Relaxed crystal structures

Na6MnTe4 (P63mc), relaxed in r2SCAN+rVV10:
{"group": "P6_3mc", "cell": {"a": 9.999, "c": 7.62}, "sites": [["Na", "6c", 0.1498, 0.8502, 0], ["Na", "6c", 0.4738, 0.5262, 0.3271], ["Mn", "2b", "1/3", "2/3", 0.7056], ["Te", "2b", "1/3", "2/3", 0.0644], ["Te", "6c", 0.1842, 0.8158, 0.5964]]}

K6MnTe4 (P63mc), relaxed in r2SCAN+rVV10:
{"group": "P6_3mc", "cell": {"a": 10.932, "c": 8.241}, "sites": [["K", "6c", 0.1481, 0.8519, 0], ["K", "6c", 0.4767, 0.5233, 0.3123], ["Mn", "2b", "1/3", "2/3", 0.6938], ["Te", "2b", "1/3", "2/3", 0.0299], ["Te", "6c", 0.194, 0.806, 0.5916]]}

MgMnTe2 (R3m), relaxed in r2SCAN+rVV10:
{"group": "R3m", "cell": {"a": 4.499, "c": 22.043}, "sites": [["Mg", "3a", 0, 0, 0], ["Mn", "3a", 0, 0, 0.4995], ["Te", "3a", 0, 0, 0.1267], ["Te", "3a", 0, 0, 0.6231]]}

ZnMnTe2 (R3m), relaxed in r2SCAN+rVV10:
{"group": "R3m", "cell": {"a": 4.35, "c": 21.595}, "sites": [["Zn", "3a", 0, 0, 0], ["Mn", "3a", 0, 0, 0.501], ["Te", "3a", 0, 0, 0.1223], ["Te", "3a", 0, 0, 0.6269]]}

ZnMn3Te4 (P-43m), relaxed in r2SCAN+rVV10:
{"group": "P-43m", "cell": {"a": 6.228}, "sites": [["Zn", "1a", 0, 0, 0], ["Mn", "3c", 0, 0.5, 0.5], ["Te", "4e", 0.2455, 0.2455, 0.2455]]}

Ba2MnTe3 (Pnma), relaxed in SCAN:
{"group": "Pnma", "cell": {"a": 9.785, "b": 4.75, "c": 19.046}, "sites": [["Ba", "4c", 0.0826, 0.25, 0.2126], ["Ba", "4c", 0.249, 0.25, 0.9582], ["Mn", "4c", 0.1317, 0.25, 0.6353], ["Te", "4c", -0.0016, 0.25, 0.3989], ["Te", "4c", 0.1831, 0.25, 0.7751], ["Te", "4c", 0.3781, 0.25, 0.5715]]}

Mg3MnTe4 (I-42m), relaxed in r2SCAN+rVV10:
{"group": "I-42m", "cell": {"a": 6.406, "c": 12.804}, "sites": [["Mn", "2a", 0, 0, 0], ["Mg", "2b", 0, 0, 0.5], ["Mg", "4d", 0, 0.5, 0.25], ["Te", "8i", 0.2463, 0.2463, 0.1234]]}
